Relaxed point defects in PdAl2Ni7 (P4/m)

Each is one defect in a periodic cell, named by the atoms that it adds and removes. Nearby atoms may have rearranged, and its site needn't be the most stable one. Unless it was free, the lattice is the bulk crystal's, which may come from another functional.

One Al vacancy (Al15Ni56Pd8, net moment 27.4 μB), relaxed in r2SCAN:
79
Lattice="0 -7.9731 7.1626 -7.9731 0 7.1626 -15.9462 -15.9462 14.3252" pbc="T T T"
Ni -0.808 -1.628 1.78
Pd -3.99 -3.987 3.589
Al -1.554 -3.186 3.586
Ni -4.807 -5.634 5.381
Ni -2.323 -4.804 5.379
Ni -5.641 -3.156 5.38
Ni -5.553 -7.176 7.163
Al -3.151 -6.402 7.163
Al -6.414 -4.797 7.163
Ni -7.189 -2.41 7.163
Ni -3.983 -7.974 8.949
Ni -7.172 -6.355 8.949
Ni -4.807 -5.634 8.944
Ni -7.985 -3.991 8.943
Ni -8.765 -9.605 8.959
Ni -6.344 -8.783 8.953
Ni -9.597 -7.18 8.953
Al -9.527 -11.159 10.739
Al -4.801 -9.533 10.742
Ni -10.384 -8.781 10.749
Ni -5.563 -7.164 10.737
Al -11.154 -6.412 10.744
Ni -8.776 -5.563 10.743
Ni -7.171 -10.387 10.752
Pd -7.969 -7.969 10.754
Ni -12.81 -13.602 12.534
Ni -10.328 -12.793 12.539
Ni -7.985 -11.964 12.545
Ni -13.625 -11.156 12.536
Ni -11.148 -10.321 12.54
Ni -8.781 -9.601 12.545
Ni -6.35 -8.765 12.539
Ni -11.956 -7.974 12.539
Ni -9.594 -7.17 12.537
Pd -15.94 -15.924 14.325
Ni -13.554 -15.087 14.325
Al -11.161 -14.382 14.325
Ni -8.783 -13.55 14.325
Pd -12.043 -11.99 14.325
Al -9.586 -11.174 14.325
Ni -15.121 -10.429 14.325
Al -12.768 -9.548 14.325
Ni -10.383 -8.781 14.325
Pd -15.937 -7.994 14.325
Ni -14.323 -16.738 16.111
Ni -11.964 -15.936 16.116
Ni -17.568 -15.143 16.114
Ni -15.133 -14.293 16.09
Ni -12.81 -13.602 16.117
Ni -10.328 -12.793 16.111
Ni -15.916 -11.97 16.093
Ni -13.625 -11.156 16.114
Ni -11.148 -10.321 16.11
Ni -15.144 -18.36 17.898
Al -12.774 -17.506 17.909
Ni -18.357 -16.754 17.901
Pd -15.942 -15.942 17.896
Ni -13.536 -15.137 17.913
Al -19.127 -14.385 17.906
Ni -16.749 -13.536 17.908
Al -14.391 -12.766 17.921
Ni -15.916 -19.943 19.72
Ni -19.108 -18.276 19.698
Ni -16.738 -17.578 19.692
Ni -14.317 -16.756 19.697
Ni -19.937 -15.936 19.697
Ni -17.57 -15.153 19.698
Ni -15.146 -14.328 19.701
Ni -16.686 -21.484 21.488
Pd -19.928 -19.922 21.488
Al -17.497 -19.12 21.488
Al -20.754 -17.48 21.488
Ni -18.358 -16.749 21.488
Ni -18.269 -20.75 23.272
Ni -21.587 -19.103 23.271
Ni -19.108 -18.276 23.278
Al -22.364 -20.739 25.055
Pd -19.936 -19.933 25.061
Ni -23.107 -22.266 26.885
